Relaxed structures from a DFT study of these cases:
- an O vacancy with added 2 H near the interface of amorphous Al2O3 on amorphous InGa3Zn2O8
- an O vacancy near the interface of amorphous Al2O3 on amorphous InGa3Zn2O8

They can include metastable forms and reference structures, such as a clean host or a free molecule. Learned potentials proposed many of the starting structures, and made any amorphous part.

A periodic cell (Al52Ga30H2In10O157Zn20, charge +2), relaxed in r2SCAN:
271
Lattice="11 0 0 0 11 0 0 0 25.3497" pbc="T T T"
O 7.836 9.385 0.222
Ga 8.291 3.924 0.309
O 0.242 9.893 0.293
In 2.451 3.895 0.517
Zn 7.528 0.324 0.678
Zn 3.578 0.66 0.71
O 5.519 7.178 0.672
Ga 9.548 9.089 0.949
Ga 5.484 5.229 0.994
Ga 3.393 7.34 1.038
O 8.928 5.474 1.147
O 5.781 3.197 1.226
O 3.632 5.462 1.198
O 1.473 7.724 1.22
In 10.962 6.185 1.277
O 8.955 2.82 1.631
O 2.972 2.262 1.703
Zn 10.894 2.843 1.749
O 3.271 10.062 1.722
O 0.336 0.97 1.792
Zn 1.412 9.708 1.92
O 8.957 10.556 2.13
O 6.246 0.348 2.163
O 0.797 4.439 2.312
O 9.83 7.787 2.333
Ga 6.011 2.082 2.631
O 5.985 5.523 2.807
Zn 8.264 6.404 2.773
O 3.904 7.803 2.808
O 7.211 8.011 3.028
Ga 10.248 0.354 3.192
Zn 8.681 3.653 3.321
Ga 5.597 7.295 3.374
Ga 3.831 9.833 3.449
Ga 2.812 1.991 3.485
In 7.263 10.018 3.459
O 0.352 9.816 3.611
O 7.255 2.439 3.949
O 4.631 2.536 3.877
Zn 4.761 4.571 3.917
O 0.918 6.693 3.853
Ga 10.686 8.056 3.963
O 2.852 0.315 4.129
Ga 1.26 4.794 4.082
O 9.99 1.882 4.266
O 8.707 5.249 4.299
Zn 2.754 7.125 4.348
O 5.403 9.748 4.393
O 1.738 2.936 4.59
O 3.093 5.207 4.684
O 8.674 10.688 4.896
O 2.936 8.894 5.057
Zn 1.588 10.329 5.13
Ga 8.302 1.524 5.216
O 5.176 7.221 5.194
Ga 5.489 2.447 5.568
O 5.903 4.258 5.619
O 10.022 7.995 5.641
O 0.515 4.696 5.829
Zn 10.706 2.899 5.864
Ga 4.607 8.851 5.986
O 6.653 1.136 6.117
In 7.809 5.004 6.211
Zn 4.805 5.841 6.414
O 8.749 2.878 6.49
In 2.437 3.859 6.541
Zn 10.748 6.327 6.589
O 4.045 2.431 6.737
In 9.125 9.581 6.677
O 0.55 10.302 6.694
O 4.531 10.447 7.001
O 7.096 9.163 7.202
O 0.958 2.442 7.431
Ga 6.311 10.805 7.392
O 9.186 5.763 7.49
O 1.335 7.06 7.461
Zn 1.542 0.584 7.74
O 3.642 5.086 7.749
O 6.324 5.997 7.65
O 4.221 8.047 7.795
Ga 0.86 8.752 7.766
O 8.856 0.263 8.053
Ga 4.45 1.918 8.448
In 8.035 2.216 8.457
O 10.119 8.884 8.478
O 6.132 1.165 8.701
Zn 2.9 6.714 8.666
Ga 3.866 9.786 8.686
In 6.194 7.821 8.76
O 3.149 0.748 8.906
Ga 5.47 4.824 8.944
O 2.03 9.538 8.901
O 7.143 3.99 9.113
Ga 0.38 2.723 9.2
Zn 8.798 5.104 9.234
O 9.658 3.212 9.502
O 5.5 9.7 9.628
O 0.251 0.875 9.724
O 4.526 3.293 9.661
Ga 9.606 10.909 9.746
O 1.644 3.946 9.777
Ga 9.51 7.902 9.893
O 4.893 6.299 9.955
O 7.781 7.351 10
Zn 1.903 0.051 10.359
O 10.065 6.227 10.362
Zn 6.319 0.228 10.555
O 8.227 0.974 10.554
O 2.14 6.947 10.577
Ga 3.101 3.349 10.802
O 9.815 9.464 10.977
In 0.79 5.418 11.094
O 3.019 9.835 11.31
O 2.475 1.771 11.537
In 9.149 2.574 11.614
Zn 7.881 6.287 11.696
Ga 4.475 6.351 11.74
Ga 2.234 8.307 11.842
O 0.014 3.521 11.928
O 5.345 1.041 12.04
O 3.54 4.681 12.027
O 8.266 4.455 12.149
O 6.118 6.845 12.43
Zn 3.691 0.205 12.496
O 10.317 1.116 12.833
Ga 1.102 1.577 12.805
Ga 9.887 9.079 12.801
O 3.529 7.477 12.936
O 8.556 7.787 12.99
O 0.685 8.34 12.965
O 0.693 5.641 13.227
Ga 6.199 1.908 13.368
O 1.991 0.086 13.509
Ga 6.785 8.224 13.485
O 8.049 2.143 13.623
Al 0.089 4.064 13.617
O 6.003 3.713 13.656
Zn 4.11 4.14 13.748
O 6.616 10.012 13.73
Al 7.857 4.078 13.819
O 1.318 2.886 14.066
Al 0.78 7.052 14.21
O 9.76 10.016 14.385
Ga 9.486 0.946 14.559
O 9.615 4.089 14.588
Al 3.775 7.499 14.744
O 7.546 5.554 14.853
O 4.241 5.717 15.013
O 5.548 1.374 15.08
O 5.844 7.593 15.078
O 3.391 9.274 15.096
Al 2.043 10.481 15.134
Al 6.524 10.864 15.241
O 2.141 6.802 15.255
O 10.415 7.279 15.27
O 3.332 3.442 15.502
Al 5.906 5.776 15.612
Al 8.879 6.474 15.658
Al 1.526 2.519 15.829
Al 10.018 8.981 15.842
O 8.12 0.366 15.866
O 10.615 1.903 15.878
Al 2.607 5.148 15.887
O 2.357 0.959 16.038
Al 4.841 2.692 16.145
O 8.359 8.176 16.109
O 0.712 9.669 16.07
O 0.915 4.292 16.169
Al 9.959 3.576 16.344
O 5.803 9.836 16.446
O 5.882 4.112 16.466
Al 6.643 8.245 16.652
Al 4.146 9.376 16.709
O 8.237 2.879 16.863
O 9.111 5.229 16.953
O 4.256 7.679 17.077
Al 7.447 4.418 17.25
O 6.761 6.319 17.226
Al 8.086 1.217 17.427
O 2.746 5.341 17.639
O 3.016 10.223 17.648
O 4.413 1.979 17.66
O 1.657 2.534 17.812
Al 1.274 9.646 17.781
Al 2.803 1.05 17.923
O 10.428 3.459 18.201
Al 1.277 4.364 18.197
Al 3.098 6.985 18.183
O 1.645 7.984 18.239
O 10.33 9.02 18.233
O 6.646 0.669 18.296
O 9.47 0.779 18.449
O 6.877 8.594 18.397
Al 0.04 1.782 18.531
O 0.164 5.805 18.516
O 0.995 0.193 18.608
H 7.793 4.486 18.884
Al 9.617 4.978 18.863
Al 7.088 6.941 18.889
Al 0.083 7.494 18.944
Al 5.246 1.627 19.213
O 8.825 6.746 19.297
Al 6.439 10.13 19.35
Al 9.535 10.228 19.367
O 3.483 0.975 19.669
O 4.831 9.333 19.731
O 3.562 6.792 19.856
O 5.998 6.228 20.023
O 1.847 4.307 20.052
O 6.085 2.963 20.171
O 8.01 10.047 20.21
O 0.515 1.886 20.263
H 8.922 6.8 20.261
Al 1.036 0.141 20.505
O 5.773 0.492 20.56
O 9.783 4.74 20.626
O 2.173 9.742 20.605
O 0.215 7.468 20.685
Al 4.962 7.804 20.725
Al 3.855 10.509 20.671
Al 5.952 4.628 20.806
Al 2.918 5.504 20.848
O 10.488 10.321 20.808
Al 1.333 3.047 21.228
O 4.279 4.553 21.473
Al 6.66 1.699 21.605
Al 0.099 5.804 21.581
Al 1.793 8.188 21.607
O 6.449 8.351 21.562
O 3.654 8.216 21.945
Al 7.627 9.563 21.901
O 8.325 2.385 21.987
O 1.829 6.282 21.979
Al 8.897 4.245 22.118
O 7.206 4.898 22.082
O 1.046 0.393 22.295
O 2.663 2.454 22.297
O 0.409 4.009 22.378
O 3.962 10.961 22.476
Al 10.647 10.209 22.636
O 6.999 0.083 22.734
O 9.747 6.019 22.748
O 9.129 9.076 22.75
Al 4.102 3.352 22.765
O 5.65 2.504 22.857
Al 2.512 0.807 23.07
O 0.847 8.839 23.06
O 5.025 6.346 23.357
Al 6.616 5.797 23.509
Al 4.245 7.867 23.543
Al 5.397 10.795 23.549
Al 8.772 1.781 23.61
Al 9.27 7.487 23.584
O 10.032 0.563 23.932
O 9.307 3.628 23.948
Al 0.091 3.953 24.094
O 7.614 7.125 24.1
O 5.427 9.119 24.124
O 4.044 3.466 24.504
O 2.135 0.53 24.727
O 2.905 7.992 24.66
Al 5.722 2.593 24.798
Al 1.087 8.387 24.812
O 5.143 0.862 24.919
O 7.544 1.946 24.877
O 6.666 4.598 24.857
O 0.926 5.182 24.996
O 10.311 7.692 24.997
O 0.562 2.599 25.114
Al 6.612 8.22 25.111
Al 0.441 0.747 25.286

A periodic cell (Al52Ga30H2In10O157Zn20, charge +2), relaxed in r2SCAN:
271
Lattice="11 0 0 0 11 0 0 0 25.3497" pbc="T T T"
O 7.863 9.388 0.207
Ga 8.338 3.911 0.268
O 0.232 9.858 0.28
In 2.463 3.907 0.518
Zn 3.562 0.658 0.713
O 5.559 7.171 0.681
Zn 7.596 0.357 0.785
Ga 9.556 9.074 0.929
Ga 5.5 5.219 1.018
Ga 3.417 7.343 1.021
O 5.761 3.181 1.25
O 3.648 5.468 1.197
O 8.933 5.452 1.185
In 10.962 6.166 1.235
O 1.484 7.701 1.189
O 8.95 2.799 1.617
O 2.948 2.26 1.697
Zn 10.891 2.829 1.707
O 3.267 10.054 1.716
O 0.317 0.952 1.757
Zn 1.411 9.688 1.905
O 8.956 10.54 2.144
O 6.246 0.334 2.195
O 0.808 4.423 2.277
O 9.845 7.781 2.296
Ga 6.004 2.071 2.652
O 5.987 5.516 2.827
Zn 8.273 6.398 2.784
O 3.912 7.8 2.798
O 7.223 8 3.057
Ga 10.257 0.352 3.185
Zn 8.674 3.658 3.292
Ga 5.6 7.29 3.382
Ga 3.825 9.822 3.445
Ga 2.805 1.986 3.483
In 7.26 10.003 3.495
O 0.355 9.807 3.595
O 0.917 6.681 3.823
O 7.261 2.442 3.948
O 4.621 2.526 3.888
Zn 4.76 4.564 3.931
Ga 10.687 8.045 3.941
O 2.843 0.307 4.118
Ga 1.251 4.783 4.061
O 9.992 1.867 4.264
O 8.71 5.234 4.304
Zn 2.753 7.112 4.334
O 5.391 9.73 4.398
O 1.724 2.93 4.581
O 3.082 5.196 4.673
O 8.671 10.683 4.911
O 2.923 8.882 5.047
Zn 1.581 10.321 5.125
Ga 8.299 1.522 5.213
O 5.154 7.208 5.195
Ga 5.473 2.437 5.583
O 5.897 4.246 5.63
O 10.014 7.988 5.615
O 0.505 4.696 5.81
Zn 10.7 2.897 5.858
Ga 4.588 8.838 5.989
O 6.642 1.124 6.108
In 7.808 4.99 6.212
Zn 4.804 5.832 6.425
O 8.745 2.867 6.492
In 2.423 3.865 6.536
Zn 10.741 6.327 6.578
O 4.025 2.427 6.742
In 9.122 9.568 6.68
O 0.551 10.294 6.694
O 4.518 10.44 6.998
O 7.088 9.157 7.202
O 0.949 2.448 7.43
O 1.338 7.052 7.446
Ga 6.299 10.798 7.39
O 9.184 5.756 7.487
Zn 1.524 0.587 7.741
O 6.321 5.991 7.657
O 3.634 5.08 7.752
O 4.213 8.041 7.797
Ga 0.864 8.743 7.765
O 8.851 0.252 8.063
Ga 4.436 1.919 8.453
In 8.03 2.21 8.459
O 10.117 8.848 8.453
O 6.12 1.165 8.694
Zn 2.894 6.707 8.666
Ga 3.855 9.783 8.687
In 6.186 7.818 8.764
O 3.137 0.742 8.903
O 2.024 9.525 8.912
Ga 5.471 4.82 8.957
O 7.142 3.984 9.116
Ga 0.378 2.728 9.204
Zn 8.795 5.105 9.237
O 9.653 3.211 9.498
O 5.491 9.701 9.624
O 0.248 0.875 9.718
O 4.522 3.288 9.671
O 1.649 3.944 9.778
Ga 9.595 10.925 9.758
Ga 9.502 7.894 9.88
O 4.897 6.297 9.964
O 7.775 7.341 9.999
Zn 1.899 0.054 10.362
O 10.071 6.228 10.353
Zn 6.302 0.235 10.555
O 8.213 0.987 10.558
O 2.158 6.943 10.585
Ga 3.097 3.346 10.816
O 9.804 9.463 10.957
In 0.792 5.422 11.091
O 3.01 9.84 11.319
O 2.471 1.763 11.546
In 9.142 2.591 11.614
Zn 7.848 6.296 11.707
Ga 4.451 6.364 11.746
Ga 2.224 8.312 11.846
O 0.006 3.537 11.911
O 3.536 4.684 12.034
O 5.335 1.031 12.053
O 8.239 4.463 12.151
O 6.092 6.863 12.448
Zn 3.685 0.192 12.522
O 10.316 1.134 12.822
Ga 1.105 1.558 12.818
Ga 9.872 9.077 12.781
O 3.51 7.489 12.953
O 8.528 7.804 12.985
O 0.665 8.335 12.951
O 0.699 5.639 13.226
Ga 6.196 1.884 13.387
O 1.984 0.075 13.539
Ga 6.762 8.239 13.509
O 8.046 2.131 13.622
Al 0.091 4.06 13.602
O 6.001 3.691 13.675
Al 7.848 4.076 13.825
Zn 4.124 4.157 13.754
O 6.587 10.025 13.768
O 1.318 2.884 14.06
Al 0.769 7.051 14.204
O 9.752 10.038 14.348
Ga 9.474 0.962 14.549
O 9.613 4.061 14.561
Al 3.757 7.514 14.767
O 7.535 5.554 14.866
O 4.233 5.733 15.017
O 5.552 1.377 15.109
O 5.834 7.618 15.11
O 3.383 9.286 15.122
O 10.392 7.297 15.242
Al 2.028 10.479 15.174
O 2.122 6.81 15.263
Al 6.511 10.859 15.29
O 3.329 3.45 15.504
Al 5.893 5.817 15.64
Al 8.855 6.509 15.666
Al 1.541 2.531 15.824
Al 10.001 9.005 15.795
O 8.123 0.363 15.882
O 10.62 1.898 15.883
Al 2.6 5.158 15.891
O 2.359 0.966 16.057
Al 4.845 2.716 16.149
O 8.356 8.222 16.095
O 0.674 9.683 16.097
O 0.917 4.293 16.165
Al 9.97 3.583 16.323
O 5.861 4.153 16.484
O 5.791 9.835 16.511
Al 6.657 8.248 16.71
Al 4.125 9.369 16.747
O 8.222 2.903 16.833
O 9.157 5.228 16.903
O 4.205 7.671 17.092
Al 7.452 4.462 17.208
O 6.818 6.373 17.225
Al 8.095 1.249 17.422
O 2.749 5.338 17.643
O 4.415 1.98 17.655
O 2.963 10.197 17.671
O 1.671 2.542 17.826
Al 1.198 9.605 17.837
Al 2.802 1.035 17.926
O 10.411 3.454 18.178
Al 1.315 4.353 18.23
Al 3.022 6.998 18.193
O 6.66 0.704 18.313
O 1.532 7.932 18.276
O 10.325 9.066 18.308
O 6.971 8.618 18.443
O 9.466 0.824 18.469
Al 0.05 1.793 18.492
O 0.995 0.217 18.629
O 0.23 5.716 18.691
H 7.741 4.572 18.82
Al 9.594 5.03 18.797
Al 7.342 6.969 18.937
Al 10.883 7.433 19.041
Al 5.253 1.645 19.2
O 9.047 6.724 19.207
Al 6.487 10.163 19.354
Al 9.545 10.274 19.388
O 3.517 0.996 19.677
O 4.874 9.401 19.706
O 3.606 6.824 19.847
O 6.103 6.315 20.008
O 6.104 3.033 20.135
O 1.957 4.304 20.08
O 8.032 10.117 20.25
O 0.489 1.958 20.264
H 9.731 3.315 20.367
Al 1.046 0.193 20.51
O 9.449 4.233 20.508
O 5.826 0.559 20.609
O 2.205 9.807 20.607
O 0.376 7.484 20.748
Al 5.029 7.846 20.662
Al 3.886 10.534 20.689
Al 6 4.719 20.766
O 10.51 10.36 20.823
Al 2.999 5.532 20.853
Al 1.381 3.083 21.233
Al 6.631 1.883 21.516
O 4.351 4.581 21.471
Al 1.893 8.26 21.584
O 6.441 8.422 21.59
Al 0.303 5.964 21.757
O 3.729 8.299 21.907
Al 7.684 9.544 21.899
O 8.294 2.346 22.073
O 7.171 4.893 22.12
O 2.009 6.316 22.08
Al 8.839 4.248 22.244
O 1.069 0.443 22.296
O 2.674 2.501 22.331
O 0.393 4.112 22.308
O 4 -0.001 22.492
O 9.712 6.056 22.512
Al 10.694 10.189 22.626
O 9.178 9.042 22.715
Al 4.131 3.396 22.776
O 7.143 0.055 22.871
O 5.652 2.499 22.865
O 0.921 8.865 23.047
Al 2.537 0.834 23.086
O 5.016 6.366 23.371
Al 8.454 1.264 23.497
Al 6.589 5.785 23.547
Al 9.267 7.451 23.515
Al 4.271 7.903 23.517
Al 5.427 10.813 23.576
O 9.987 0.445 23.894
O 9.304 3.905 23.981
Al 0.075 3.931 24.063
O 7.631 7.102 24.091
O 5.453 9.136 24.137
O 4.06 3.485 24.512
O 2.938 8.014 24.648
O 2.121 0.512 24.727
Al 5.729 2.603 24.828
Al 1.111 8.373 24.792
O 5.13 0.881 24.929
O 7.559 1.913 24.883
O 6.652 4.573 24.881
O 10.348 7.628 24.912
O 0.953 5.149 24.95
O 0.508 2.557 25.05
Al 6.638 8.218 25.11
Al 0.41 0.721 25.253

A periodic cell (Al52Ga30H2In10O157Zn20, charge +2), relaxed in r2SCAN:
271
Lattice="11 0 0 0 11 0 0 0 25.3497" pbc="T T T"
O 7.873 9.378 0.203
Ga 8.339 3.91 0.259
O 0.246 9.865 0.282
In 2.478 3.912 0.493
Zn 3.57 0.666 0.714
O 5.575 7.17 0.677
Zn 7.592 0.341 0.77
Ga 9.568 9.073 0.926
Ga 5.514 5.223 0.994
Ga 3.425 7.343 1.014
O 5.781 3.191 1.238
O 3.661 5.471 1.186
O 8.932 5.464 1.161
In 10.968 6.168 1.229
O 1.494 7.703 1.186
O 8.967 2.815 1.616
O 2.964 2.276 1.689
Zn 10.906 2.84 1.712
O 3.277 10.064 1.717
O 0.332 0.962 1.76
Zn 1.426 9.682 1.904
O 8.969 10.542 2.137
O 6.256 0.335 2.19
O 0.815 4.437 2.278
O 9.86 7.782 2.3
Ga 6.021 2.075 2.638
O 6.006 5.516 2.808
Zn 8.284 6.404 2.768
O 3.929 7.81 2.785
O 7.238 8.007 3.052
Ga 10.271 0.355 3.178
Zn 8.677 3.671 3.285
Ga 5.616 7.288 3.356
Ga 3.845 9.838 3.442
Ga 2.818 1.998 3.474
In 7.277 10.008 3.49
O 0.369 9.812 3.594
O 0.946 6.697 3.828
O 7.275 2.439 3.94
O 4.638 2.53 3.876
Zn 4.779 4.565 3.911
Ga 10.706 8.048 3.941
O 2.859 0.321 4.116
Ga 1.272 4.8 4.054
O 10.012 1.866 4.261
O 8.726 5.247 4.293
Zn 2.784 7.122 4.327
O 5.41 9.758 4.4
O 1.74 2.942 4.574
O 3.107 5.202 4.663
O 8.685 10.685 4.911
O 2.948 8.895 5.042
Zn 1.599 10.325 5.116
Ga 8.322 1.528 5.206
O 5.171 7.222 5.173
Ga 5.495 2.443 5.57
O 5.919 4.25 5.612
O 10.054 8.001 5.625
Zn 10.72 2.915 5.843
O 0.532 4.712 5.807
Ga 4.616 8.854 5.978
O 6.671 1.144 6.12
In 7.83 5.003 6.203
Zn 4.832 5.839 6.397
O 8.77 2.881 6.477
In 2.448 3.875 6.523
Zn 10.775 6.338 6.592
O 4.045 2.428 6.73
In 9.14 9.572 6.678
O 0.6 10.309 6.705
O 4.546 10.452 7
O 7.11 9.162 7.204
O 0.967 2.469 7.421
Ga 6.329 10.808 7.39
O 9.211 5.761 7.477
O 1.363 7.06 7.481
O 6.347 6 7.628
Zn 1.563 0.623 7.714
O 3.669 5.082 7.733
O 4.246 8.053 7.777
Ga 0.896 8.76 7.775
O 8.855 0.265 8.056
Ga 4.454 1.919 8.441
In 8.041 2.228 8.437
O 10.144 8.876 8.449
O 6.135 1.166 8.701
Zn 2.948 6.72 8.65
Ga 3.884 9.784 8.682
In 6.213 7.815 8.754
O 3.149 0.744 8.894
Ga 5.485 4.821 8.928
O 2.063 9.494 8.95
O 7.158 3.997 9.095
Ga 0.391 2.745 9.194
Zn 8.814 5.142 9.237
O 9.664 3.226 9.48
O 5.51 9.696 9.637
O 0.257 0.891 9.715
O 4.539 3.287 9.662
Ga 9.603 10.944 9.748
O 1.676 3.95 9.763
O 4.919 6.298 9.925
O 7.83 7.278 9.944
Ga 9.543 7.898 9.87
Zn 1.907 0.053 10.347
O 10.183 6.253 10.295
Zn 6.304 0.249 10.562
O 8.221 1.002 10.562
O 2.322 6.942 10.662
Ga 3.116 3.337 10.807
O 9.805 9.477 10.941
In 0.869 5.442 11.084
O 3.013 9.874 11.352
O 2.473 1.768 11.547
In 9.153 2.621 11.58
Zn 7.76 6.331 11.691
Ga 4.335 6.424 11.68
O 0.022 3.555 11.885
Ga 2.228 8.361 11.906
O 3.506 4.694 12.019
O 5.333 1.066 12.058
O 8.249 4.496 12.089
O 6.01 6.933 12.372
Zn 3.678 0.229 12.543
O 10.298 1.17 12.811
Ga 1.095 1.574 12.808
Ga 9.836 9.09 12.763
O 8.466 7.853 12.934
O 3.482 7.513 13.01
O 0.637 8.349 12.953
O 0.722 5.653 13.214
Ga 6.192 1.927 13.385
Ga 6.697 8.264 13.48
O 1.964 0.101 13.558
O 6.006 3.74 13.63
Al 0.09 4.081 13.568
O 8.036 2.189 13.686
Zn 4.133 4.217 13.739
Al 7.852 4.156 13.765
O 6.543 10.059 13.753
O 1.301 2.899 14.056
Al 0.761 7.059 14.206
O 9.727 10.063 14.328
Ga 9.476 0.988 14.541
O 9.612 4.109 14.536
O 7.523 5.648 14.741
Al 3.762 7.534 14.817
O 4.233 5.738 15.039
O 5.57 1.431 15.131
O 5.803 7.645 15.089
O 3.362 9.317 15.139
O 10.354 7.293 15.213
Al 2.001 10.493 15.193
O 2.105 6.819 15.28
Al 6.477 10.866 15.281
O 3.305 3.465 15.513
Al 5.927 5.815 15.601
Al 8.806 6.51 15.669
Al 1.535 2.552 15.818
Al 9.976 9.004 15.753
O 8.092 0.366 15.89
O 10.57 1.949 15.868
Al 2.598 5.178 15.894
H 7.558 2.658 16.001
O 2.323 0.984 16.078
O 8.342 8.244 16.095
O 0.634 9.691 16.102
Al 4.804 2.738 16.181
O 0.896 4.314 16.157
Al 10.071 3.705 16.294
O 5.894 4.146 16.45
O 5.771 9.846 16.511
Al 6.641 8.261 16.717
O 8.027 2.804 16.84
Al 4.104 9.39 16.765
O 9.078 5.188 16.866
O 4.166 7.683 17.062
O 6.775 6.417 17.171
Al 8.061 1.099 17.499
Al 7.299 4.502 17.549
O 2.757 5.341 17.647
O 4.393 1.974 17.679
O 2.921 10.199 17.676
O 1.633 2.576 17.839
Al 2.758 1.033 17.949
Al 1.159 9.595 17.852
O 10.271 3.402 18.134
Al 3.013 7.01 18.195
Al 1.364 4.371 18.29
O 1.506 7.908 18.255
O 6.616 0.623 18.354
O 10.341 9.061 18.354
O 9.455 0.782 18.494
Al 0.011 1.806 18.495
O 6.971 8.592 18.458
O 0.979 0.239 18.625
O 0.191 5.657 18.678
Al 9.517 5.003 18.818
Al 7.343 6.913 18.935
Al 10.873 7.394 19.042
Al 5.221 1.588 19.232
O 9.067 6.752 19.205
Al 6.465 10.089 19.418
Al 9.55 10.239 19.429
O 3.482 0.973 19.697
O 4.821 9.371 19.67
O 3.576 6.834 19.848
O 6.071 6.39 20.049
O 1.983 4.308 20.095
O 6.08 2.939 20.159
O 0.478 1.983 20.262
O 8.037 10.118 20.275
H 9.816 3.319 20.398
Al 1.05 0.206 20.511
O 9.51 4.23 20.54
O 5.787 0.487 20.643
Al 6.083 4.696 20.633
O 2.18 9.796 20.602
O 0.393 7.446 20.745
Al 5.016 7.846 20.662
Al 3.875 10.499 20.709
O 10.517 10.378 20.848
Al 3.04 5.532 20.876
Al 1.403 3.076 21.243
O 4.418 4.578 21.425
Al 6.631 1.821 21.535
Al 1.887 8.248 21.579
O 6.396 8.517 21.584
Al 0.323 5.937 21.769
O 3.72 8.318 21.904
Al 7.69 9.562 21.926
O 8.299 2.334 22.066
O 7.183 4.887 22.072
O 2.031 6.306 22.096
Al 8.833 4.223 22.239
O 1.083 0.47 22.296
O 2.715 2.506 22.317
O 0.435 4.103 22.325
O 9.738 6.044 22.536
O 3.991 10.985 22.51
Al 10.709 10.202 22.641
Al 4.178 3.407 22.742
O 9.186 9.048 22.727
O 7.153 0.079 22.88
O 5.668 2.47 22.878
O 0.926 8.869 23.047
Al 2.551 0.852 23.092
O 5.02 6.385 23.355
Al 8.476 1.287 23.508
Al 6.589 5.779 23.496
Al 9.281 7.447 23.514
Al 4.276 7.92 23.51
Al 5.428 10.817 23.58
O 10.003 0.456 23.904
O 9.312 3.873 23.971
Al 0.082 3.932 24.066
O 7.63 7.101 24.054
O 5.461 9.142 24.144
O 4.077 3.5 24.487
O 2.947 8.025 24.648
O 2.13 0.523 24.73
Al 5.737 2.604 24.817
O 6.661 4.576 24.848
Al 1.121 8.379 24.792
O 5.142 0.881 24.94
O 7.571 1.918 24.894
O 0.956 5.157 24.949
O 10.353 7.638 24.918
O 0.529 2.567 25.058
Al 6.649 8.208 25.094
Al 0.424 0.73 25.261
